Relaxed structures from a DFT study of these cases:
- a single Ta adatom on α-cristobalite SiO2(101) with 4.9 single silanols per nm²
- a 2-atom Ta cluster on α-cristobalite SiO2(101) with 4.9 single silanols per nm²
- a 3-atom Ta cluster on α-cristobalite SiO2(101) with 4.9 single silanols per nm²
- a 4-atom Ta cluster on α-cristobalite SiO2(101) with 4.9 single silanols per nm²
- a 5-atom Ta cluster on α-cristobalite SiO2(101) with 4.9 single silanols per nm²
- a 6-atom Ta cluster on α-cristobalite SiO2(101) with 4.9 single silanols per nm²

They can include metastable forms and reference structures, such as a clean host or a free molecule. Learned potentials proposed many of the starting structures, and made any amorphous part.

A slab (H16O64Si32Ta6), relaxed in r2SCAN+rVV10 with the first 40 atoms held:
118
Lattice="12.8567 0 0 -2.0524 12.6918 0 0 0 26.8" pbc="T T F"
H 7.08 2.814 2
H 3.353 5.987 2
H -0.375 9.16 2
H 8.755 12.333 2
H 1.73 0.184 2.474
H 10.859 3.357 2.474
H 7.132 6.53 2.474
H 3.405 9.703 2.474
O 5.86 1.102 3.332
O 2.133 4.275 3.332
O 11.262 7.448 3.332
O 7.535 10.621 3.332
Si 6.589 2.542 3.355
Si 2.862 5.715 3.355
Si -0.866 8.888 3.355
Si 8.264 12.061 3.355
Si 2.254 0.294 3.843
O 9.267 0.518 3.774
Si 11.383 3.467 3.843
O 5.539 3.691 3.774
Si 7.656 6.64 3.843
O 1.812 6.864 3.774
Si 3.929 9.813 3.843
O 10.941 10.037 3.774
O 0 2.816 3.898
O 9.129 5.989 3.898
O 5.402 9.162 3.898
O 1.675 12.335 3.898
Si 5.232 0.017 4.345
O 2.383 1.84 4.29
Si 1.505 3.19 4.345
O 11.512 5.013 4.29
Si 10.634 6.363 4.345
O 7.785 8.186 4.29
Si 6.907 9.536 4.345
O 4.058 11.359 4.29
O 7.806 2.578 4.414
O 4.078 5.75 4.414
O 0.351 8.923 4.414
O 9.48 12.096 4.414
Si 1.649 8.066 4.819
Si 10.784 11.243 4.841
Si 9.103 1.718 4.856
O 10.41 2.667 4.865
Si 5.372 4.892 4.853
O 6.68 5.842 4.863
O 2.949 9.024 4.866
O -0.769 12.194 4.864
O 5.221 0.607 5.848
O 1.474 3.865 5.82
O 10.718 6.975 5.832
O 6.993 10.132 5.852
O 5.143 4.332 6.349
O 1.419 7.397 6.256
O 10.625 10.672 6.342
O 8.9 1.137 6.352
O 9.386 5.177 7.195
O 0.349 2.058 7.277
Si 0.982 3.558 7.332
Si 10.138 6.604 7.289
O 5.65 8.393 7.255
Si 6.419 9.807 7.326
Si 4.754 0.371 7.371
O 2.001 11.615 7.529
Si 2.049 7.53 7.716
O 9.073 7.781 7.651
O 5.399 10.984 7.736
O 3.7 1.502 7.805
O 7.228 3.807 7.845
Si 5.765 4.47 7.839
O 3.529 6.894 7.825
Si -1.648 10.818 7.839
O 11.009 0.688 7.887
Si 9.503 1.27 7.851
O -0.089 4.589 7.929
O -0.171 10.18 7.975
O 2.21 9.093 8.11
O 6.04 0.454 8.338
Si 12.518 1.038 8.319
O 9.572 2.806 8.334
O 2.264 3.619 8.312
Si 8.725 4.187 8.303
O 5.906 6.011 8.31
Si 5.004 7.351 8.309
O -1.548 12.35 8.325
O 11.276 6.619 8.423
Si 1.359 10.422 8.387
O 7.594 9.747 8.457
O 1.074 6.721 8.707
Si 8.971 8.954 8.744
Si 3.504 2.738 8.827
O 10.212 9.976 8.785
Si 5.2 12.188 8.8
O 8.597 0.389 8.862
O 4.816 3.675 8.875
Si -0.412 5.68 9.151
O 5.009 8.104 9.749
O 12.485 1.716 9.808
O 8.675 4.916 9.751
H 11.601 3.498 9.921
O 1.439 10.771 10.022
O 11.388 4.436 10.095
H 9.534 4.872 10.205
O 4.738 11.572 10.234
H 0.465 1.761 10.286
O 3.174 2.108 10.289
O 9.123 8.293 10.254
H 2.297 11.136 10.303
H 8.626 7.484 10.441
H 4.327 7.903 10.409
H 5.132 10.734 10.496
Ta 1.307 6.908 10.793
H 3.191 2.709 11.039
Ta 11.372 7.911 11.086
Ta 0.572 9.26 11.614
Ta -0.735 5.612 11.754
Ta 0.828 7.216 13.292
Ta 11.41 8.003 13.56

A slab (H16O64Si32Ta6), relaxed in r2SCAN+rVV10 with the first 40 atoms held:
118
Lattice="12.8567 0 0 -2.0524 12.6918 0 0 0 26.8" pbc="T T F"
H 7.08 2.814 2
H 3.353 5.987 2
H -0.375 9.16 2
H 8.755 12.333 2
H 1.73 0.184 2.474
H 10.859 3.357 2.474
H 7.132 6.53 2.474
H 3.405 9.703 2.474
O 5.86 1.102 3.332
O 2.133 4.275 3.332
O 11.262 7.448 3.332
O 7.535 10.621 3.332
Si 6.589 2.542 3.355
Si 2.862 5.715 3.355
Si -0.866 8.888 3.355
Si 8.264 12.061 3.355
Si 2.254 0.294 3.843
O 9.267 0.518 3.774
Si 11.383 3.467 3.843
O 5.539 3.691 3.774
Si 7.656 6.64 3.843
O 1.812 6.864 3.774
Si 3.929 9.813 3.843
O 10.941 10.037 3.774
O 0 2.816 3.898
O 9.129 5.989 3.898
O 5.402 9.162 3.898
O 1.675 12.335 3.898
Si 5.232 0.017 4.345
O 2.383 1.84 4.29
Si 1.505 3.19 4.345
O 11.512 5.013 4.29
Si 10.634 6.363 4.345
O 7.785 8.186 4.29
Si 6.907 9.536 4.345
O 4.058 11.359 4.29
O 7.806 2.578 4.414
O 4.078 5.75 4.414
O 0.351 8.923 4.414
O 9.48 12.096 4.414
Si 9.102 1.724 4.84
Si 5.375 4.891 4.837
Si 1.652 8.069 4.844
Si 10.777 11.239 4.849
O 10.408 2.672 4.863
O 6.676 5.851 4.862
O 2.955 9.024 4.867
O -0.77 12.186 4.867
O 1.543 3.882 5.79
O 10.744 6.989 5.839
O 5.273 0.562 5.865
O 6.874 10.103 5.863
O 8.874 1.153 6.328
O 5.178 4.252 6.298
O 10.566 10.667 6.347
O 1.469 7.524 6.351
O 0.384 2.157 7.343
Si 1.08 3.613 7.307
O 9.378 5.327 7.275
Si 10.174 6.723 7.326
Si 4.805 0.505 7.406
Si 6.452 9.94 7.41
O 11.085 0.712 7.656
Si 9.622 1.364 7.749
O 3.832 1.724 7.696
O -0.011 4.748 7.707
O 9.171 7.928 7.701
O 5.689 8.55 7.688
O 1.992 11.792 7.714
O 7.309 3.782 7.816
Si 5.839 4.442 7.752
Si 2.079 7.695 7.837
O -0.159 10.223 7.834
Si -1.662 10.84 7.825
O 5.436 11.128 7.83
O 3.546 7.034 7.905
O 5.989 6.021 8.08
O 9.738 2.914 8.171
Si 12.517 1.086 8.314
O 2.342 3.791 8.277
Si 8.792 4.218 8.289
O 2.218 9.25 8.289
O 7.759 10.054 8.344
O -1.536 12.385 8.279
O 6.112 0.587 8.383
Si 5.046 7.274 8.42
Si 1.294 10.559 8.441
O 11.326 6.682 8.477
O 8.734 0.584 8.847
O 4.888 3.724 8.828
Si -0.149 5.905 8.819
O 1.065 6.96 8.843
Si 8.97 9.091 8.807
Si 5.35 12.396 8.813
O 10.312 10.001 8.887
Si 3.405 2.719 8.966
H 2.197 0.625 9.202
O 2.079 1.532 9.51
O 12.177 1.641 9.796
O 8.824 4.88 9.773
O 4.96 7.455 10.071
O 1.044 10.947 10.056
O 8.551 8.455 10.237
O -0.065 5.264 10.336
H 0.08 1.821 10.365
H 8.21 4.55 10.443
O 5.146 12.008 10.4
H -0.671 4.538 10.531
H 8.927 7.605 10.485
H 5.803 7.684 10.499
H 0.315 10.443 10.453
H 4.465 11.355 10.654
Ta 4.919 3.513 10.963
Ta 5.564 0.907 11.156
Ta 2.971 1.944 11.382
Ta 2.304 4.535 11.417
Ta 4.207 5.868 11.728
Ta 1.818 12.194 11.861

A slab (H16O64Si32Ta6), relaxed in r2SCAN+rVV10 with the first 40 atoms held:
118
Lattice="12.8567 0 0 -2.0524 12.6918 0 0 0 26.8" pbc="T T F"
H 7.08 2.814 2
H 3.353 5.987 2
H -0.375 9.16 2
H 8.755 12.333 2
H 1.73 0.184 2.474
H 10.859 3.357 2.474
H 7.132 6.53 2.474
H 3.405 9.703 2.474
O 5.86 1.102 3.332
O 2.133 4.275 3.332
O 11.262 7.448 3.332
O 7.535 10.621 3.332
Si 6.589 2.542 3.355
Si 2.862 5.715 3.355
Si -0.866 8.888 3.355
Si 8.264 12.061 3.355
Si 2.254 0.294 3.843
O 9.267 0.518 3.774
Si 11.383 3.467 3.843
O 5.539 3.691 3.774
Si 7.656 6.64 3.843
O 1.812 6.864 3.774
Si 3.929 9.813 3.843
O 10.941 10.037 3.774
O 0 2.816 3.898
O 9.129 5.989 3.898
O 5.402 9.162 3.898
O 1.675 12.335 3.898
Si 5.232 0.017 4.345
O 2.383 1.84 4.29
Si 1.505 3.19 4.345
O 11.512 5.013 4.29
Si 10.634 6.363 4.345
O 7.785 8.186 4.29
Si 6.907 9.536 4.345
O 4.058 11.359 4.29
O 7.806 2.578 4.414
O 4.078 5.75 4.414
O 0.351 8.923 4.414
O 9.48 12.096 4.414
Si 9.1 1.718 4.85
Si 5.371 4.893 4.841
Si 1.646 8.066 4.836
O 10.409 2.667 4.869
O 6.68 5.841 4.868
O 2.954 9.016 4.866
Si 10.783 11.239 4.854
O -0.774 12.199 4.863
O 5.269 0.679 5.822
O 1.519 3.837 5.819
O 6.968 10.132 5.844
O 10.706 6.952 5.855
O 8.868 1.133 6.337
O 5.11 4.307 6.321
O 1.415 7.466 6.314
O 10.64 10.669 6.358
O 1.98 11.549 7.201
Si 4.735 0.304 7.292
Si 1.005 3.568 7.319
O 5.662 8.39 7.316
Si 6.414 9.819 7.325
O 0.282 2.123 7.368
O 9.47 5.253 7.395
Si 10.209 6.695 7.377
O 7.274 3.804 7.698
O 9.154 7.865 7.748
O 5.361 10.981 7.708
O 10.972 0.639 7.84
Si 9.481 1.254 7.828
O 3.643 1.389 7.798
Si 5.793 4.422 7.779
O 0.01 4.722 7.791
O 3.517 6.934 7.843
Si 2.054 7.616 7.777
Si -1.646 10.841 7.867
O -0.159 10.231 8.02
O 2.222 9.158 8.227
O 9.597 2.801 8.3
O 2.307 3.594 8.288
Si 8.713 4.173 8.326
O 5.872 5.946 8.294
Si 5.017 7.314 8.333
Si 1.389 10.538 8.327
O -1.549 12.394 8.303
O 5.941 0.359 8.362
Si 12.452 1.035 8.352
O 7.602 9.851 8.415
O 11.403 6.759 8.469
Si 3.545 2.687 8.735
O 8.53 0.42 8.839
O 4.901 3.533 8.799
O 1.093 6.859 8.847
Si 8.943 9.045 8.836
O 10.217 10.043 8.848
Si 5.17 12.164 8.79
Si -0.325 5.711 9.071
H 11.109 3.672 9.344
O 11.23 4.525 9.799
O 8.437 4.697 9.832
O 5.023 8 9.807
O 1.576 11.212 9.799
O 12.271 1.632 9.851
H 2.469 11.174 10.166
O 4.78 11.539 10.243
H 0.146 2.078 10.328
O 3.175 2.233 10.296
H 9.239 4.936 10.308
O 8.7 8.486 10.336
H 5.227 10.727 10.502
H 3.32 1.317 10.56
H 4.82 7.436 10.566
Ta 1.682 6.259 10.826
H 9.48 8.232 10.835
Ta -0.343 4.479 11.487
Ta 2.163 3.851 11.581
Ta 0.695 6.116 13.184
Ta 3.139 5.472 13.327
Ta 1.224 3.765 13.969

A slab (H16O64Si32Ta6), relaxed in r2SCAN+rVV10 with the first 40 atoms held:
118
Lattice="12.8567 0 0 -2.0524 12.6918 0 0 0 26.8" pbc="T T F"
H 7.08 2.814 2
H 3.353 5.987 2
H -0.375 9.16 2
H 8.755 12.333 2
H 1.73 0.184 2.474
H 10.859 3.357 2.474
H 7.132 6.53 2.474
H 3.405 9.703 2.474
O 5.86 1.102 3.332
O 2.133 4.275 3.332
O 11.262 7.448 3.332
O 7.535 10.621 3.332
Si 6.589 2.542 3.355
Si 2.862 5.715 3.355
Si -0.866 8.888 3.355
Si 8.264 12.061 3.355
Si 2.254 0.294 3.843
O 9.267 0.518 3.774
Si 11.383 3.467 3.843
O 5.539 3.691 3.774
Si 7.656 6.64 3.843
O 1.812 6.864 3.774
Si 3.929 9.813 3.843
O 10.941 10.037 3.774
O 0 2.816 3.898
O 9.129 5.989 3.898
O 5.402 9.162 3.898
O 1.675 12.335 3.898
Si 5.232 0.017 4.345
O 2.383 1.84 4.29
Si 1.505 3.19 4.345
O 11.512 5.013 4.29
Si 10.634 6.363 4.345
O 7.785 8.186 4.29
Si 6.907 9.536 4.345
O 4.058 11.359 4.29
O 7.806 2.578 4.414
O 4.078 5.75 4.414
O 0.351 8.923 4.414
O 9.48 12.096 4.414
Si 9.1 1.718 4.848
Si 5.371 4.893 4.839
Si 1.65 8.066 4.843
O 10.409 2.667 4.869
O 6.681 5.84 4.867
O 2.954 9.02 4.864
Si 10.781 11.239 4.855
O -0.774 12.197 4.863
O 5.263 0.676 5.822
O 1.512 3.829 5.822
O 6.967 10.161 5.83
O 10.708 6.953 5.854
O 8.858 1.131 6.332
O 5.103 4.305 6.318
O 1.46 7.474 6.332
O 10.625 10.668 6.359
O 5.644 8.383 7.221
O 1.927 11.578 7.209
Si 4.714 0.32 7.29
Si 1 3.577 7.327
Si 6.382 9.821 7.29
O 0.284 2.128 7.401
O 9.469 5.238 7.375
Si 10.206 6.682 7.372
O 7.267 3.797 7.692
O 9.135 7.844 7.738
O 5.322 10.966 7.696
O 10.962 0.639 7.828
Si 9.468 1.243 7.824
O 3.646 1.429 7.789
Si 5.794 4.429 7.77
O 0.005 4.738 7.783
Si 2.048 7.647 7.818
Si -1.681 10.835 7.876
O 3.523 7 7.972
O -0.195 10.226 8.038
O 5.906 5.965 8.247
O 9.577 2.787 8.307
O 2.307 3.625 8.287
Si 8.708 4.168 8.316
Si 5.064 7.338 8.317
O 2.195 9.196 8.253
Si 1.348 10.567 8.341
O -1.578 12.385 8.317
O 5.923 0.357 8.359
Si 12.434 1.035 8.366
O 7.561 9.834 8.392
O 11.386 6.759 8.476
Si 3.541 2.716 8.741
O 8.518 0.395 8.823
O 4.894 3.573 8.81
Si 8.901 9.03 8.81
O 10.171 10.029 8.846
Si 5.147 12.154 8.779
O 1.079 6.873 8.862
Si -0.33 5.715 9.076
H 11.103 3.658 9.314
O 11.203 4.51 9.775
O 8.438 4.718 9.816
O 5.173 7.997 9.803
O 1.525 11.259 9.806
O 12.232 1.614 9.866
H 2.413 11.212 10.186
O 4.757 11.533 10.233
O 3.176 2.234 10.294
H 9.259 4.882 10.295
H 5.962 7.772 10.309
O 8.582 8.46 10.3
H 0.087 2.093 10.35
H 3.263 1.297 10.514
H 5.193 10.716 10.494
Ta 1.674 6.204 10.842
H 9.303 8.043 10.777
Ta -0.399 4.45 11.481
Ta 2.098 3.795 11.608
Ta 0.637 6.089 13.171
Ta 3.034 5.346 13.432
Ta 1.053 3.701 13.962

A slab (H16O64Si32Ta6, net moment 2 μB), relaxed in r2SCAN+rVV10 with the first 40 atoms held:
118
Lattice="12.8567 0 0 -2.0524 12.6918 0 0 0 26.8" pbc="T T F"
H 7.08 2.814 2
H 3.353 5.987 2
H -0.375 9.16 2
H 8.755 12.333 2
H 1.73 0.184 2.474
H 10.859 3.357 2.474
H 7.132 6.53 2.474
H 3.405 9.703 2.474
O 5.86 1.102 3.332
O 2.133 4.275 3.332
O 11.262 7.448 3.332
O 7.535 10.621 3.332
Si 6.589 2.542 3.355
Si 2.862 5.715 3.355
Si -0.866 8.888 3.355
Si 8.264 12.061 3.355
Si 2.254 0.294 3.843
O 9.267 0.518 3.774
Si 11.383 3.467 3.843
O 5.539 3.691 3.774
Si 7.656 6.64 3.843
O 1.812 6.864 3.774
Si 3.929 9.813 3.843
O 10.941 10.037 3.774
O 0 2.816 3.898
O 9.129 5.989 3.898
O 5.402 9.162 3.898
O 1.675 12.335 3.898
Si 5.232 0.017 4.345
O 2.383 1.84 4.29
Si 1.505 3.19 4.345
O 11.512 5.013 4.29
Si 10.634 6.363 4.345
O 7.785 8.186 4.29
Si 6.907 9.536 4.345
O 4.058 11.359 4.29
O 7.806 2.578 4.414
O 4.078 5.75 4.414
O 0.351 8.923 4.414
O 9.48 12.096 4.414
Si 9.1 1.718 4.847
Si 5.384 4.896 4.843
Si 10.772 11.235 4.846
O 10.41 2.667 4.866
O 6.681 5.855 4.861
Si 1.65 8.064 4.852
O 2.951 9.021 4.864
O -0.776 12.187 4.868
O 1.551 3.787 5.849
O 10.698 7.021 5.815
O 6.965 10.192 5.816
O 5.21 0.614 5.857
O 8.842 1.153 6.334
O 5.243 4.318 6.34
O 1.474 7.463 6.343
O 10.515 10.629 6.318
O 9.376 5.25 7.197
O 5.521 8.519 7.197
Si 0.969 3.522 7.331
Si 10.082 6.703 7.263
Si 6.329 9.918 7.267
Si 4.675 0.397 7.371
O 0.221 2.092 7.35
O 1.809 11.693 7.438
O 9.006 7.841 7.646
O -0.076 4.706 7.688
O 5.323 11.111 7.65
O 10.928 0.617 7.821
Si 9.466 1.293 7.818
O 3.707 1.617 7.812
Si 5.806 4.57 7.837
Si 11.098 10.766 7.817
Si 2.01 7.652 7.86
O -0.285 10.116 7.87
O 3.49 7.031 8.043
O 7.265 3.919 8.059
O 9.637 2.844 8.249
O 5.943 6.14 8.187
Si 12.413 0.992 8.338
Si 8.82 4.232 8.334
Si 5.02 7.459 8.316
O 2.118 9.211 8.252
O -1.625 12.316 8.253
O 5.907 0.413 8.415
O 2.145 3.59 8.443
O 11.255 6.746 8.377
O 7.505 9.876 8.378
Si 1.194 10.533 8.385
O 4.761 3.866 8.829
Si -0.293 5.885 8.772
O 0.998 6.853 8.841
Si 8.808 9.002 8.756
O 10.103 9.969 8.823
Si 5.162 12.238 8.807
O 8.495 0.531 8.855
Si 3.522 2.838 8.859
O 9.028 4.933 9.796
O 5.159 8.126 9.798
O 12.382 1.526 9.855
O 1.146 10.997 9.924
H 9.932 4.896 10.14
H 6.058 8.207 10.14
O -0.668 5.252 10.232
O 8.492 8.316 10.205
H 8.733 7.385 10.283
H 4.664 10.661 10.295
O 5.021 11.554 10.268
O 3.435 2.37 10.403
H -0.135 4.512 10.537
Ta 0.395 0.911 11.511
Ta 0.365 11.775 11.523
Ta 2.771 1.757 12.085
H 1.009 2.571 12.464
Ta 10.942 11.487 13.081
Ta 0.24 1.499 14.024
Ta 0.106 12.653 14.027
H 2.302 1.95 14.076
H 10.017 12.627 14.352

A slab (H16O64Si32Ta6, net moment 2 μB), relaxed in PBEsol with the first 40 atoms held:
118
Lattice="12.8567 0 0 -2.0524 12.6918 0 0 0 26.8" pbc="T T F"
H 7.08 2.814 2
H 3.353 5.987 2
H -0.375 9.16 2
H 8.755 12.333 2
H 1.73 0.184 2.474
H 10.859 3.357 2.474
H 7.132 6.53 2.474
H 3.405 9.703 2.474
O 5.86 1.102 3.332
O 2.133 4.275 3.332
O 11.262 7.448 3.332
O 7.535 10.621 3.332
Si 6.589 2.542 3.355
Si 2.862 5.715 3.355
Si -0.866 8.888 3.355
Si 8.264 12.061 3.355
Si 2.254 0.294 3.843
O 9.267 0.518 3.774
Si 11.383 3.467 3.843
O 5.539 3.691 3.774
Si 7.656 6.64 3.843
O 1.812 6.864 3.774
Si 3.929 9.813 3.843
O 10.941 10.037 3.774
O 0 2.816 3.898
O 9.129 5.989 3.898
O 5.402 9.162 3.898
O 1.675 12.335 3.898
Si 5.232 0.017 4.345
O 2.383 1.84 4.29
Si 1.505 3.19 4.345
O 11.512 5.013 4.29
Si 10.634 6.363 4.345
O 7.785 8.186 4.29
Si 6.907 9.536 4.345
O 4.058 11.359 4.29
O 7.806 2.578 4.414
O 4.078 5.75 4.414
O 0.351 8.923 4.414
O 9.48 12.096 4.414
Si 5.377 4.893 4.83
Si 9.106 1.726 4.851
O 10.418 2.672 4.881
O 6.682 5.852 4.881
Si 1.657 8.062 4.875
O 2.959 9.029 4.881
Si 10.779 11.237 4.867
O -0.761 12.182 4.885
O 1.554 3.847 5.82
O 10.725 7.009 5.829
O 5.234 0.545 5.901
O 6.908 10.106 5.863
O 5.14 4.212 6.267
O 8.862 1.187 6.356
O 1.533 7.524 6.408
O 10.551 10.687 6.382
O 9.394 5.287 7.271
Si 10.149 6.713 7.313
Si 4.736 0.423 7.445
O 0.434 2.084 7.38
Si 1.093 3.57 7.352
Si 6.411 9.908 7.385
O 5.624 8.519 7.611
O 11.052 0.726 7.715
Si 5.84 4.423 7.699
O -0.038 4.679 7.734
O 9.103 7.902 7.67
O 5.379 11.112 7.738
O 1.975 11.667 7.678
Si 9.583 1.384 7.801
O 3.712 1.585 7.834
O 7.309 3.753 7.754
O -0.232 10.175 7.944
Si -1.729 10.819 7.895
O 5.987 6.001 8.022
Si 2.053 7.638 7.951
O 3.537 7.016 8.15
O 9.696 2.915 8.308
Si 8.751 4.24 8.333
Si 12.49 1.081 8.371
O 2.345 3.746 8.351
O 11.323 6.722 8.429
O 7.668 10.016 8.395
O -1.586 12.354 8.407
O 6.028 0.495 8.488
Si 5.093 7.261 8.476
O 2.138 9.187 8.46
Si 1.237 10.521 8.515
O 4.895 3.663 8.762
Si 8.884 9.026 8.818
Si 5.331 12.31 8.809
O 8.687 0.543 8.858
Si -0.231 5.835 8.861
O 1.039 6.842 8.915
O 10.213 9.963 8.935
Si 3.409 2.69 9.064
H 2.08 0.712 9.601
O 2.038 1.66 9.848
O 8.682 4.973 9.785
O 12.218 1.691 9.852
O 5.33 7.479 10.117
O 1.004 11.025 10.118
O 8.412 8.31 10.212
H 0.219 1.889 10.289
H 6.244 7.801 10.32
H 7.898 4.78 10.382
O -0.375 5.243 10.366
H 8.733 7.399 10.362
O 5.196 11.831 10.383
H 11.871 4.499 10.497
H 0.23 10.58 10.528
H 4.382 11.319 10.677
Ta 5.274 3.431 10.811
Ta 5.689 0.83 10.971
Ta 3.27 2.031 11.56
Ta 5.121 5.768 11.841
Ta 1.969 12.189 11.836
Ta 3.152 4.59 12.143

A slab (H16O64Si32Ta6), relaxed in PBEsol with the first 40 atoms held:
118
Lattice="12.8567 0 0 -2.0524 12.6918 0 0 0 26.8" pbc="T T F"
H 7.08 2.814 2
H 3.353 5.987 2
H -0.375 9.16 2
H 8.755 12.333 2
H 1.73 0.184 2.474
H 10.859 3.357 2.474
H 7.132 6.53 2.474
H 3.405 9.703 2.474
O 5.86 1.102 3.332
O 2.133 4.275 3.332
O 11.262 7.448 3.332
O 7.535 10.621 3.332
Si 6.589 2.542 3.355
Si 2.862 5.715 3.355
Si -0.866 8.888 3.355
Si 8.264 12.061 3.355
Si 2.254 0.294 3.843
O 9.267 0.518 3.774
Si 11.383 3.467 3.843
O 5.539 3.691 3.774
Si 7.656 6.64 3.843
O 1.812 6.864 3.774
Si 3.929 9.813 3.843
O 10.941 10.037 3.774
O 0 2.816 3.898
O 9.129 5.989 3.898
O 5.402 9.162 3.898
O 1.675 12.335 3.898
Si 5.232 0.017 4.345
O 2.383 1.84 4.29
Si 1.505 3.19 4.345
O 11.512 5.013 4.29
Si 10.634 6.363 4.345
O 7.785 8.186 4.29
Si 6.907 9.536 4.345
O 4.058 11.359 4.29
O 7.806 2.578 4.414
O 4.078 5.75 4.414
O 0.351 8.923 4.414
O 9.48 12.096 4.414
Si 1.65 8.066 4.846
Si 9.103 1.717 4.864
O 10.416 2.667 4.884
Si 5.375 4.892 4.853
O 6.687 5.844 4.885
O 2.961 9.017 4.882
Si 10.787 11.238 4.868
O -0.768 12.201 4.879
O 5.267 0.688 5.825
O 1.509 3.827 5.836
O 10.711 6.941 5.87
O 6.959 10.117 5.859
O 5.116 4.313 6.345
O 1.413 7.47 6.331
O 8.864 1.14 6.363
O 10.654 10.674 6.385
O 1.985 11.544 7.211
Si 4.728 0.312 7.299
Si 0.985 3.564 7.343
O 0.262 2.115 7.399
O 9.445 5.25 7.406
Si 10.207 6.687 7.4
O 5.656 8.395 7.395
Si 6.417 9.824 7.356
O 5.361 10.998 7.726
O 3.616 1.39 7.802
O 7.265 3.788 7.764
Si 5.786 4.427 7.818
O -0.013 4.721 7.825
Si 2.049 7.623 7.804
O 9.156 7.874 7.761
O 10.962 0.612 7.881
Si 9.477 1.255 7.864
O 3.509 6.921 7.88
Si -1.639 10.85 7.906
O -0.147 10.24 8.087
O 9.617 2.806 8.347
O 2.286 3.606 8.329
O 2.237 9.164 8.267
O 5.935 0.395 8.374
Si 12.437 1.038 8.41
Si 8.712 4.178 8.376
O 5.874 5.948 8.355
Si 5.001 7.313 8.409
O 7.615 9.879 8.443
Si 1.409 10.554 8.374
O -1.543 12.403 8.358
O 11.38 6.74 8.527
Si 3.529 2.682 8.759
O 4.885 3.536 8.84
Si 5.152 12.179 8.815
O 8.518 0.436 8.892
O 1.075 6.866 8.872
Si 8.947 9.047 8.867
O 10.229 10.042 8.894
Si -0.333 5.694 9.132
H 11.04 3.621 9.413
O 1.637 11.246 9.839
O 12.251 1.621 9.916
O 11.222 4.477 9.875
O 8.489 4.707 9.895
O 4.978 7.977 9.899
H 2.572 11.264 10.142
O 3.17 2.219 10.331
H 9.354 4.879 10.322
O 4.706 11.546 10.26
H 0.072 2.204 10.367
O 8.673 8.49 10.37
H 3.15 1.264 10.533
H 5.132 10.709 10.515
H 4.72 7.386 10.642
Ta 1.748 6.254 10.814
H 9.442 8.136 10.843
Ta 2.108 3.845 11.531
Ta -0.38 4.464 11.57
Ta 0.716 6.203 13.112
Ta 3.103 5.387 13.357
Ta 1.152 3.833 13.965

A slab (H16O64Si32Ta6), relaxed in rev-vdW-DF2 with the first 40 atoms held:
118
Lattice="12.8567 0 0 -2.0524 12.6918 0 0 0 26.8" pbc="T T F"
H 7.08 2.814 2
H 3.353 5.987 2
H -0.375 9.16 2
H 8.755 12.333 2
H 1.73 0.184 2.474
H 10.859 3.357 2.474
H 7.132 6.53 2.474
H 3.405 9.703 2.474
O 5.86 1.102 3.332
O 2.133 4.275 3.332
O 11.262 7.448 3.332
O 7.535 10.621 3.332
Si 6.589 2.542 3.355
Si 2.862 5.715 3.355
Si -0.866 8.888 3.355
Si 8.264 12.061 3.355
Si 2.254 0.294 3.843
O 9.267 0.518 3.774
Si 11.383 3.467 3.843
O 5.539 3.691 3.774
Si 7.656 6.64 3.843
O 1.812 6.864 3.774
Si 3.929 9.813 3.843
O 10.941 10.037 3.774
O 0 2.816 3.898
O 9.129 5.989 3.898
O 5.402 9.162 3.898
O 1.675 12.335 3.898
Si 5.232 0.017 4.345
O 2.383 1.84 4.29
Si 1.505 3.19 4.345
O 11.512 5.013 4.29
Si 10.634 6.363 4.345
O 7.785 8.186 4.29
Si 6.907 9.536 4.345
O 4.058 11.359 4.29
O 7.806 2.578 4.414
O 4.078 5.75 4.414
O 0.351 8.923 4.414
O 9.48 12.096 4.414
Si 9.101 1.714 4.869
O 10.417 2.668 4.895
Si 5.372 4.889 4.859
O 6.688 5.841 4.895
Si 1.648 8.063 4.853
O 2.962 9.017 4.892
Si 10.784 11.234 4.872
O -0.767 12.2 4.889
O 5.27 0.689 5.831
O 1.51 3.837 5.836
O 10.714 6.953 5.871
O 6.974 10.143 5.852
O 5.097 4.295 6.346
O 1.405 7.452 6.334
O 8.856 1.115 6.36
O 10.63 10.645 6.38
O 1.962 11.551 7.217
Si 4.721 0.315 7.306
Si 0.989 3.577 7.347
O 5.662 8.382 7.326
Si 6.408 9.826 7.338
O 0.274 2.117 7.41
O 9.459 5.237 7.402
Si 10.204 6.688 7.401
O 7.272 3.757 7.721
O 5.333 10.985 7.713
O 3.611 1.403 7.805
Si 5.796 4.408 7.81
O -0.017 4.73 7.833
Si 2.063 7.607 7.8
O 9.131 7.863 7.761
O 10.978 0.584 7.857
Si 9.486 1.226 7.857
O 3.527 6.898 7.861
Si -1.64 10.814 7.895
O -0.153 10.174 8.047
O 2.269 9.158 8.244
O 9.626 2.782 8.332
O 2.292 3.63 8.337
O 5.907 5.939 8.33
O -1.511 12.377 8.327
O 5.924 0.382 8.396
Si 12.456 1.007 8.394
Si 8.714 4.152 8.354
Si 5.028 7.305 8.362
O 7.59 9.872 8.45
Si 1.396 10.525 8.358
O 11.374 6.759 8.536
Si 3.527 2.692 8.771
Si 5.148 12.159 8.822
O 8.526 0.408 8.89
O 4.896 3.535 8.855
O 1.094 6.873 8.888
Si 8.926 9.038 8.872
O 10.217 10.032 8.899
Si -0.335 5.709 9.145
H 11.065 3.615 9.422
O 5.025 8.002 9.845
O 1.572 11.204 9.842
O 12.251 1.563 9.913
O 11.222 4.472 9.881
O 8.438 4.677 9.871
H 2.483 11.191 10.2
O 3.147 2.228 10.342
O 4.734 11.512 10.273
H 0.072 2.113 10.387
H 9.263 4.88 10.35
O 8.661 8.469 10.378
H 5.163 10.671 10.511
H 3.176 1.278 10.562
H 4.839 7.421 10.611
Ta 1.742 6.289 10.867
H 9.441 8.164 10.869
Ta 2.096 3.872 11.598
Ta -0.403 4.474 11.611
Ta 0.66 6.243 13.159
Ta 3.077 5.447 13.429
Ta 1.131 3.873 14.043
